Relaxed structures: Ni3InSn2

In Ni3InSn2, every Ni atom was replaced by Pd, Ag or Au. Each began in the structure of Ni3InSn2, and the atoms and the lattice relaxed within its symmetry.

Ni3InSn2 (P6/mmm), relaxed in PBEsol (VASP):
{"group": "P6/mmm", "cell": {"a": 5.253, "c": 4.215}, "sites": [["In", "1a", 0, 0, 0], ["Ni", "3f", 0, 0.5, 0], ["Sn", "2d", "1/3", "2/3", 0.5]]}

Ni3InSn2 (P6/mmm), relaxed in r2SCAN-L (VASP):
{"group": "P6/mmm", "cell": {"a": 5.311, "c": 4.255}, "sites": [["In", "1a", 0, 0, 0], ["Ni", "3f", 0, 0.5, 0], ["Sn", "2d", "1/3", "2/3", 0.5]]}

Pd3InSn2 (P6/mmm), relaxed in r2SCAN-L (VASP):
{"group": "P6/mmm", "cell": {"a": 5.689, "c": 4.461}, "sites": [["In", "1a", 0, 0, 0], ["Pd", "3f", 0, 0.5, 0], ["Sn", "2d", "1/3", "2/3", 0.5]]}

Ag3InSn2 (P6/mmm), unstable to distortion according to a learned potential, relaxed in r2SCAN (VASP):
{"group": "P6/mmm", "cell": {"a": 5.802, "c": 4.89}, "sites": [["Ag", "3f", 0, 0.5, 0], ["In", "1a", 0, 0, 0], ["Sn", "2d", "1/3", "2/3", 0.5]]}

Au3InSn2 (P6/mmm), unstable to distortion according to a learned potential, relaxed in PBEsol (VASP):
{"group": "P6/mmm", "cell": {"a": 5.746, "c": 4.926}, "sites": [["Au", "3f", 0, 0.5, 0], ["In", "1a", 0, 0, 0], ["Sn", "2d", "1/3", "2/3", 0.5]]}

Au3InSn2 (P6/mmm), unstable to distortion according to a learned potential, relaxed in r2SCAN-L (VASP):
{"group": "P6/mmm", "cell": {"a": 5.848, "c": 5.029}, "sites": [["Au", "3f", 0, 0.5, 0], ["In", "1a", 0, 0, 0], ["Sn", "2d", "1/3", "2/3", 0.5]]}

Pd3InSn2 (P6/mmm), held on the lattice of Ni3InSn2, relaxed in PBEsol (VASP):
{"group": "P6/mmm", "cell": {"a": 5.253, "c": 4.215}, "sites": [["In", "1a", 0, 0, 0], ["Pd", "3f", 0, 0.5, 0], ["Sn", "2d", "1/3", "2/3", 0.5]]}

Pd3InSn2 (P6/mmm), held on the lattice of Ni3InSn2, relaxed in r2SCAN-L (VASP):
{"group": "P6/mmm", "cell": {"a": 5.311, "c": 4.255}, "sites": [["In", "1a", 0, 0, 0], ["Pd", "3f", 0, 0.5, 0], ["Sn", "2d", "1/3", "2/3", 0.5]]}
